Relaxed crystal structures

Mg2ZrIr3 (Cmmm), relaxed in PBEsol:
{"group": "Cmmm", "cell": {"a": 4.471, "b": 13.387, "c": 6.235}, "sites": [["Mg", "2a", 0, 0, 0], ["Mg", "2d", 0, 0, 0.5], ["Mg", "4i", 0, 0.3323, 0], ["Zr", "4j", 0, 0.3382, 0.5], ["Ir", "4l", 0, 0.5, 0.242], ["Ir", "8n", 0, 0.1671, 0.2469]]}

Sc3Mg2Os (Cmmm), relaxed in r2SCAN:
{"group": "Cmmm", "cell": {"a": 4.714, "b": 14.013, "c": 7.557}, "sites": [["Sc", "4k", 0, 0, 0.2865], ["Sc", "8n", 0, 0.3254, 0.2952], ["Mg", "2b", 0.5, 0, 0], ["Mg", "2c", 0.5, 0, 0.5], ["Mg", "4i", 0, 0.1653, 0], ["Os", "4j", 0, 0.1618, 0.5]]}

Sc3Mg2Os (P-3m1), relaxed in r2SCAN:
{"group": "P-3m1", "cell": {"a": 4.752, "c": 6.07}, "sites": [["Os", "1a", 0, 0, 0], ["Sc", "1b", 0, 0, 0.5], ["Sc", "2d", "1/3", "2/3", 0.1395], ["Mg", "2d", "1/3", "2/3", 0.6638]]}

Mg2IrGa3 (P63/mmc), relaxed in r2SCAN:
{"group": "P6_3/mmc", "cell": {"a": 5.157, "c": 8.508}, "sites": [["Mg", "4f", "1/3", "2/3", 0.0541], ["Ir", "2a", 0, 0, 0], ["Ga", "6h", 0.8331, 0.6662, 0.25]]}

Mg2IrGa3 (Cmcm), relaxed in r2SCAN:
{"group": "Cmcm", "cell": {"a": 5.223, "b": 8.894, "c": 8.418}, "sites": [["Mg", "8f", 0, 0.3248, 0.0659], ["Ir", "4c", 0, 0.8286, 0.25], ["Ga", "4a", 0, 0, 0], ["Ga", "8g", 0.2423, 0.5843, 0.25]]}

Mg2CoGa3 (P63/mmc), relaxed in r2SCAN:
{"group": "P6_3/mmc", "cell": {"a": 5.173, "c": 8.089}, "sites": [["Mg", "4f", "1/3", "2/3", 0.0519], ["Co", "2a", 0, 0, 0], ["Ga", "6h", 0.8362, 0.6724, 0.25]]}
